Relaxed structures: Pm-3m NdCd(110) on Pm-3n V3Si(110)

3 cells of NdCd(110) on 2 of V3Si(110), with [1-11] along [1-10]; the film is strained by −0.2% and −0.2% in the plane and +0.4% along its normal. The learned potential PET-MAD placed the film on the substrate, for up to three pairs of terminations. DFT then relaxed up to 6 Å on each side of the interface, with the rest of the substrate held and the rest of the film rigid, and the same atoms of each slab alone.

The interface (15 Cd, 15 Nd, 16 Si and 48 V atoms), relaxed in r2SCAN+rVV10:
94
Lattice="0 6.6093 0 -9.3469 0 0 0 0 38.4" pbc="T T F"
Si -7.007 3.369 6.542
Si -2.334 3.369 6.542
Si -9.345 6.536 6.539
Si -4.672 6.536 6.539
V -9.345 4.045 7.088
V -4.671 4.045 7.088
V -7.009 5.863 7.093
V -2.336 5.863 7.093
V -8.179 1.649 7.998
V -5.84 1.648 7.998
V -3.505 1.649 7.998
V -1.167 1.648 7.998
V -7.011 4.215 8.84
V -2.338 4.215 8.84
V -4.674 5.692 8.838
V -0.001 5.692 8.838
Si -7.012 0.012 9.615
Si -2.339 0.012 9.615
Si -4.675 3.287 9.614
Si -0.001 3.287 9.614
V -4.674 0.827 10.435
V -0.001 0.827 10.435
V -7.01 2.474 10.435
V -2.336 2.474 10.435
V -8.178 4.955 11.266
V -5.84 4.957 11.267
V -3.504 4.955 11.266
V -1.166 4.957 11.267
V -7.01 0.826 12.082
V -2.337 0.826 12.082
V -4.673 2.478 12.082
V 0 2.478 12.082
Si -4.673 0 12.908
Si 0 0 12.908
Si -7.01 3.305 12.908
Si -2.337 3.305 12.908
V -4.678 4.132 13.726
V 0 4.134 13.714
V -7.013 5.779 13.73
V -2.334 5.797 13.728
V -3.514 1.66 14.534
V -1.157 1.66 14.533
V -8.162 1.642 14.551
V -5.848 1.65 14.558
V -7.009 4.126 15.392
V -2.334 4.146 15.399
V -9.336 5.806 15.419
V -4.672 5.78 15.379
Si -2.326 0.075 16.145
Si -9.326 3.325 16.116
Si -4.676 3.278 16.149
Si -7.008 6.578 16.179
V -9.331 0.868 17.13
V -4.646 0.865 17.116
V -6.977 2.391 17.114
V -2.29 2.49 17.16
V -3.521 5.017 17.638
V -1.179 5.004 17.715
V -5.909 4.818 17.79
V -8.256 4.942 17.863
V -9.092 2.553 18.465
V -6.603 0.49 18.633
V -2.439 0.829 18.593
V -4.499 2.681 18.592
Cd -0.207 0.153 20.077
Nd -1.169 3.579 20.47
Nd -4.023 5.752 20.532
Cd -7.141 5.256 20.623
Nd -7.053 2.203 20.659
Cd -3.921 2.301 21.169
Nd -2.172 0.925 23.22
Cd -5.464 0.425 23.29
Nd -8.601 5.769 23.334
Nd -5.552 3.678 23.406
Cd -2.411 4.243 23.373
Cd -8.696 2.495 23.456
Cd -0.842 0.22 26.065
Nd -7.073 1.321 26.065
Cd -3.958 2.423 26.065
Nd -0.842 3.524 26.065
Cd -7.073 4.626 26.065
Nd -3.958 5.727 26.065
Nd -2.397 1.321 28.78
Nd -5.513 3.524 28.78
Nd -8.629 5.727 28.78
Cd -5.509 0.224 29.102
Cd -8.625 2.427 29.102
Cd -2.393 4.63 29.102
Cd -0.837 0.224 31.484
Cd -3.952 2.427 31.484
Cd -7.068 4.63 31.484
Nd -7.07 1.325 31.797
Nd -0.838 3.528 31.797
Nd -3.954 5.731 31.797

The strained slab of Pm-3m NdCd(110) alone (15 Cd and 15 Nd atoms), relaxed in r2SCAN+rVV10:
30
Lattice="0 6.6093 0 -9.3469 0 0 0 0 25.6" pbc="T T F"
Nd -7.069 1.258 7.441
Nd -0.838 3.459 7.44
Nd -3.954 5.662 7.442
Cd -0.837 0.155 7.524
Cd -3.953 2.358 7.525
Cd -7.07 4.563 7.524
Cd -5.511 0.157 10.07
Nd -2.395 1.256 10.131
Cd -8.627 2.361 10.07
Nd -5.511 3.461 10.131
Cd -2.394 4.561 10.07
Nd -8.626 5.664 10.131
Cd -0.84 0.153 12.79
Nd -7.071 1.254 12.79
Cd -3.956 2.356 12.79
Nd -0.84 3.457 12.79
Cd -7.071 4.559 12.79
Nd -3.956 5.66 12.79
Nd -2.396 1.254 15.505
Nd -5.511 3.457 15.505
Nd -8.627 5.66 15.505
Cd -5.507 0.157 15.827
Cd -8.623 2.361 15.827
Cd -2.392 4.564 15.827
Cd -0.835 0.157 18.209
Cd -3.95 2.36 18.209
Cd -7.066 4.563 18.209
Nd -7.068 1.258 18.522
Nd -0.837 3.461 18.522
Nd -3.952 5.664 18.522

The interface (15 Cd, 15 Nd, 16 Si and 48 V atoms), relaxed in r2SCAN+rVV10:
94
Lattice="0 6.6093 0 -9.3469 0 0 0 0 40.32" pbc="T T F"
V -4.675 3.989 7.427
V -0.001 3.989 7.427
V -7.006 5.926 7.429
V -2.333 5.926 7.429
V -8.178 1.647 8.259
V -3.504 1.647 8.259
V -5.85 1.652 8.258
V -1.177 1.652 8.258
V -9.346 5.699 8.85
V -4.672 5.699 8.85
V -7.012 4.212 8.853
V -2.338 4.212 8.853
Si -4.675 3.307 9.831
Si -0.002 3.307 9.831
Si -7.01 6.604 9.834
Si -2.337 6.604 9.834
V -4.673 0.809 10.571
V 0 0.809 10.571
V -7.011 2.494 10.573
V -2.337 2.494 10.573
V -8.178 4.955 11.434
V -5.839 4.956 11.435
V -3.504 4.955 11.434
V -1.166 4.956 11.435
V -7.01 0.831 12.26
V -2.336 0.831 12.26
V -9.345 2.472 12.257
V -4.672 2.472 12.257
Si -4.673 0 13.052
Si 0 0 13.052
Si -7.01 3.305 13.052
Si -2.337 3.305 13.052
V -4.673 4.131 13.878
V 0 4.131 13.878
V -7.01 5.783 13.878
V -2.337 5.783 13.878
V -5.851 1.648 14.722
V -8.176 1.651 14.733
V -3.503 1.654 14.697
V -1.148 1.665 14.712
V -4.675 5.759 15.546
V -2.327 4.14 15.551
V -7.013 4.159 15.566
V -9.333 5.766 15.564
Si -4.689 3.302 16.335
Si -2.322 6.593 16.306
Si -7.008 0.001 16.377
Si -9.328 3.332 16.371
V -4.671 0.88 17.146
V -2.322 2.427 17.137
V -9.325 0.926 17.17
V -7.013 2.417 17.212
V -3.489 4.941 17.941
V -5.845 4.948 18.01
V -8.184 4.994 18.008
V -1.152 4.978 18.044
V -2.29 0.779 18.698
V -4.678 2.518 18.835
V -6.971 0.698 18.942
V -0.031 2.683 18.931
Si -4.552 0.031 19.44
Si -0.009 0.202 19.504
Si -6.996 3.24 19.532
Si -2.418 3.23 19.483
Nd -4.747 4.285 21.319
Nd -7.972 5.293 21.506
Nd -2.148 1.06 21.552
Cd -5.438 0.985 21.655
Cd -8.251 1.991 21.664
Cd -1.586 4.346 21.714
Cd -0.145 0.14 24.202
Cd -3.514 2.617 24.172
Nd -3.387 5.894 24.331
Nd -6.543 1.519 24.424
Nd -0.333 3.429 24.395
Cd -6.505 4.789 24.408
Cd -4.991 0.268 27.046
Nd -1.875 1.37 27.046
Cd -8.106 2.471 27.046
Nd -4.991 3.573 27.046
Cd -1.875 4.674 27.046
Nd -8.106 5.776 27.046
Nd -6.546 1.37 29.761
Nd -0.315 3.573 29.761
Nd -3.431 5.776 29.761
Cd -0.311 0.273 30.083
Cd -3.427 2.476 30.083
Cd -6.542 4.679 30.083
Cd -4.986 0.272 32.465
Cd -8.101 2.475 32.465
Cd -1.87 4.678 32.465
Nd -1.872 1.373 32.778
Nd -4.987 3.576 32.778
Nd -8.103 5.779 32.778

The interface (15 Cd, 15 Nd, 16 Si and 48 V atoms), relaxed in r2SCAN+rVV10:
94
Lattice="0 6.6093 0 -9.3469 0 0 0 0 40.32" pbc="T T F"
Si -9.345 6.562 7.203
Si -4.672 6.562 7.203
V -9.344 4.077 7.913
V -4.67 4.077 7.913
V -7.008 5.958 7.897
V -2.335 5.958 7.897
V -8.199 1.619 8.779
V -5.825 1.623 8.772
V -3.525 1.619 8.779
V -1.152 1.623 8.772
V -7.012 4.191 9.398
V -2.338 4.191 9.398
V -4.674 5.684 9.522
V -0.001 5.684 9.522
Si -4.676 3.301 10.358
Si -0.002 3.301 10.358
Si -7.011 6.604 10.367
Si -2.337 6.604 10.367
V -7.011 2.51 11.124
V -2.337 2.51 11.124
V -4.674 0.833 11.154
V -0.001 0.833 11.154
V -8.18 4.956 11.988
V -5.837 4.958 11.989
V -3.506 4.956 11.988
V -1.164 4.958 11.989
V -7.01 0.826 12.796
V -2.337 0.826 12.796
V -4.673 2.478 12.796
V 0 2.478 12.796
Si -4.673 0 13.622
Si 0 0 13.622
Si -7.01 3.305 13.622
Si -2.337 3.305 13.622
V -4.673 4.131 14.448
V 0 4.131 14.448
V -7.01 5.783 14.448
V -2.337 5.783 14.448
V -3.5 1.647 15.273
V -8.183 1.664 15.268
V -5.839 1.658 15.274
V -1.161 1.658 15.274
V -7.001 4.172 16.104
V -2.336 4.161 16.113
V -4.677 5.819 16.145
V -0.003 5.778 16.115
Si -7.011 0.036 16.902
Si -4.67 3.341 16.876
Si -0.001 3.287 16.911
Si -2.331 6.606 16.907
V -6.977 2.449 17.729
V -2.355 2.41 17.674
V -9.333 0.886 17.837
V -4.672 0.896 17.849
V -8.163 4.974 18.429
V -1.2 4.912 18.516
V -3.511 4.941 18.564
V -5.815 5.021 18.569
V -4.697 2.567 19.288
V -1.989 0.669 19.378
V -7.153 0.836 19.39
V 0 2.682 19.433
Si -2.397 3.134 19.972
Si -7.004 3.35 19.986
Cd -4.688 0.165 20.879
Cd -1.998 5.172 21.463
Nd -8.206 5.564 21.563
Nd -4.844 3.64 21.943
Cd -8.056 2.235 22.073
Nd -1.796 1.547 22.278
Nd -6.32 1.192 24.478
Nd -0.215 3.742 24.533
Nd -3.326 5.846 24.477
Cd -6.463 4.551 24.634
Cd -0.034 0.38 24.661
Cd -3.376 2.584 24.791
Cd -4.884 0.284 27.282
Nd -1.768 1.386 27.282
Cd -7.999 2.487 27.282
Nd -4.884 3.589 27.282
Cd -1.768 4.69 27.282
Nd -7.999 5.792 27.282
Nd -6.439 1.386 29.997
Nd -0.208 3.589 29.997
Nd -3.324 5.792 29.997
Cd -0.204 0.289 30.319
Cd -3.32 2.492 30.319
Cd -6.436 4.695 30.319
Cd -4.879 0.288 32.701
Cd -7.994 2.491 32.701
Cd -1.763 4.695 32.701
Nd -1.765 1.389 33.014
Nd -4.88 3.592 33.014
Nd -7.996 5.795 33.014
